Relaxed crystal structures

Co2Al9 (P21/c), relaxed in r2SCAN:
{"group": "P2_1/c", "cell": {"a": 6.144, "b": 6.234, "c": 8.473, "beta": 95.11}, "sites": [["Co", "4e", 0.2636, 0.1179, 0.8335], ["Al", "2a", 0, 0, 0], ["Al", "4e", 0.0874, 0.71, 0.2296], ["Al", "4e", 0.216, 0.1141, 0.5435], ["Al", "4e", 0.3905, 0.6915, 0.4972], ["Al", "4e", 0.4068, 0.0362, 0.267]]}

YFe4Al8 (I4/mmm), relaxed in r2SCAN:
{"group": "I4/mmm", "cell": {"a": 8.718, "c": 4.997}, "sites": [["Y", "2a", 0, 0, 0], ["Fe", "8f", 0.25, 0.25, 0.25], ["Al", "8i", 0.3416, 0, 0], ["Al", "8j", 0.2776, 0.5, 0]]}

HfFe4Al8 (I4/mmm), relaxed in r2SCAN:
{"group": "I4/mmm", "cell": {"a": 8.576, "c": 4.941}, "sites": [["Hf", "2a", 0, 0, 0], ["Fe", "8f", 0.25, 0.25, 0.25], ["Al", "8i", 0.3382, 0, 0], ["Al", "8j", 0.2847, 0.5, 0]]}

HfFe2Co2Al8 (C2/m), relaxed in r2SCAN:
{"group": "I2/m", "cell": {"a": 8.558, "b": 8.548, "c": 4.907, "beta": 90.48}, "sites": [["Hf", "2a", 0, 0, 0], ["Fe", "4e", 0.25, 0.25, 0.25], ["Co", "4f", 0.25, 0.25, 0.75], ["Al", "4i", 0.3419, 0, 1.0021], ["Al", "4g", 0, 0.3417, 0], ["Al", "4i", 0.7835, 0, 0.4977], ["Al", "4h", 0.5, 0.2842, 0]]}

Fe3RuAl4 (I4/mmm), relaxed in r2SCAN:
{"group": "I4/mmm", "cell": {"a": 6.099, "c": 5.521}, "sites": [["Fe", "2a", 0, 0, 0], ["Fe", "4c", 0, 0.5, 0], ["Ru", "2b", 0, 0, 0.5], ["Al", "8f", 0.25, 0.25, 0.25]]}

ScCo4Al8 (I4/mmm), relaxed in r2SCAN:
{"group": "I4/mmm", "cell": {"a": 8.46, "c": 4.961}, "sites": [["Sc", "2a", 0, 0, 0], ["Co", "8f", 0.25, 0.25, 0.25], ["Al", "8i", 0.3386, 0, 0], ["Al", "8j", 0.28, 0.5, 0]]}

Fe3CuAl4 (I4/mmm), relaxed in r2SCAN:
{"group": "I4/mmm", "cell": {"a": 5.971, "c": 5.606}, "sites": [["Fe", "2a", 0, 0, 0], ["Fe", "4c", 0, 0.5, 0], ["Cu", "2b", 0, 0, 0.5], ["Al", "8f", 0.25, 0.25, 0.25]]}

Fe4CuAl5 (P4/m), relaxed in r2SCAN:
{"group": "P4/m", "cell": {"a": 6.159, "c": 3.313}, "sites": [["Cu", "1a", 0, 0, 0], ["Fe", "4j", 0.3877, 0.198, 0], ["Al", "1d", 0.5, 0.5, 0.5], ["Al", "4k", 0.1021, 0.3093, 0.5]]}

Fe4ZnAl5 (P4/m), relaxed in r2SCAN:
{"group": "P4/m", "cell": {"a": 6.167, "c": 3.365}, "sites": [["Zn", "1a", 0, 0, 0], ["Fe", "4j", 0.382, 0.1952, 0], ["Al", "1d", 0.5, 0.5, 0.5], ["Al", "4k", 0.1067, 0.3176, 0.5]]}

Fe3CoCuAl5 (Pm), relaxed in r2SCAN:
{"group": "Pm", "cell": {"a": 6.362, "b": 2.935, "c": 6.59, "beta": 92.78}, "sites": [["Cu", "1a", 0, 0, 0], ["Co", "1a", 0.4001, 0, 0.1921], ["Fe", "1a", 0.8224, 0, 0.3896], ["Fe", "1a", 0.6, 0, 0.7875], ["Fe", "1a", 0.2379, 0, 0.6083], ["Al", "1b", 0.5256, 0.5, 0.4757], ["Al", "1b", 0.1182, 0.5, 0.3068], ["Al", "1b", 0.6968, 0.5, 0.1026], ["Al", "1b", 0.9127, 0.5, 0.6846], ["Al", "1b", 0.3101, 0.5, 0.9079]]}

Fe3PdAl4 (I4/mmm), relaxed in r2SCAN:
{"group": "I4/mmm", "cell": {"a": 5.881, "c": 5.995}, "sites": [["Fe", "2a", 0, 0, 0], ["Fe", "4c", 0, 0.5, 0], ["Pd", "2b", 0, 0, 0.5], ["Al", "8f", 0.25, 0.25, 0.25]]}

Fe3CuAl4 (I4/mmm), relaxed in PBEsol:
{"group": "I4/mmm", "cell": {"a": 5.768, "c": 5.654}, "sites": [["Fe", "2a", 0, 0, 0], ["Fe", "4c", 0, 0.5, 0], ["Cu", "2b", 0, 0, 0.5], ["Al", "8f", 0.25, 0.25, 0.25]]}

Fe3ZnAl4 (Im-3m), relaxed in PBEsol:
{"group": "Im-3m", "cell": {"a": 5.768}, "sites": [["Fe", "6b", 0, 0.5, 0.5], ["Zn", "2a", 0, 0, 0], ["Al", "8c", 0.25, 0.25, 0.25]]}

LiFe3Al4 (I4/mmm), relaxed in PBEsol:
{"group": "I4/mmm", "cell": {"a": 5.78, "c": 5.674}, "sites": [["Fe", "2a", 0, 0, 0], ["Fe", "4c", 0, 0.5, 0], ["Li", "2b", 0, 0, 0.5], ["Al", "8f", 0.25, 0.25, 0.25]]}

Fe6PdCuAl8 (P4/mmm), relaxed in r2SCAN:
{"group": "P4/mmm", "cell": {"a": 5.989, "c": 5.677}, "sites": [["Cu", "1a", 0, 0, 0], ["Pd", "1d", 0.5, 0.5, 0.5], ["Fe", "1b", 0, 0, 0.5], ["Fe", "1c", 0.5, 0.5, 0], ["Fe", "2f", 0, 0.5, 0], ["Fe", "2e", 0, 0.5, 0.5], ["Al", "8r", 0.2485, 0.2485, 0.2481]]}

Fe6PdCuAl8 (P4/mmm), relaxed in r2SCAN:
{"group": "P4/mmm", "cell": {"a": 3.763, "c": 14.735}, "sites": [["Cu", "1a", 0, 0, 0], ["Pd", "1c", 0.5, 0.5, 0], ["Fe", "2g", 0, 0, 0.2502], ["Fe", "2h", 0.5, 0.5, 0.2509], ["Fe", "1b", 0, 0, 0.5], ["Fe", "1d", 0.5, 0.5, 0.5], ["Al", "4i", 0, 0.5, 0.127], ["Al", "4i", 0, 0.5, 0.3753]]}

Fe6PdCuAl8 (R3m), relaxed in r2SCAN:
{"group": "R3m", "cell": {"a": 4.118, "c": 43.011}, "sites": [["Cu", "3a", 0, 0, 0.7079], ["Pd", "3a", 0, 0, 0.295], ["Fe", "3a", 0, 0, 0.4106], ["Fe", "3a", 0, 0, 0.1189], ["Fe", "3a", 0, 0, 0.8265], ["Fe", "3a", 0, 0, 0.1741], ["Fe", "3a", 0, 0, 0.8816], ["Fe", "3a", 0, 0, 0.5892], ["Al", "3a", 0, 0, 0.3535], ["Al", "3a", 0, 0, 0.0608], ["Al", "3a", 0, 0, 0.7659], ["Al", "3a", 0, 0, 0.4689], ["Al", "3a", 0, 0, 0.5314], ["Al", "3a", 0, 0, 0.2349], ["Al", "3a", 0, 0, 0.9403], ["Al", "3a", 0, 0, 0.6495]]}

Fe6PdCuAl8 (P4/mmm), relaxed in r2SCAN:
{"group": "P4/mmm", "cell": {"a": 5.825, "c": 5.963}, "sites": [["Cu", "1a", 0, 0, 0], ["Pd", "1b", 0, 0, 0.5], ["Fe", "1c", 0.5, 0.5, 0], ["Fe", "1d", 0.5, 0.5, 0.5], ["Fe", "2f", 0, 0.5, 0], ["Fe", "2e", 0, 0.5, 0.5], ["Al", "8r", 0.2556, 0.2556, 0.2489]]}
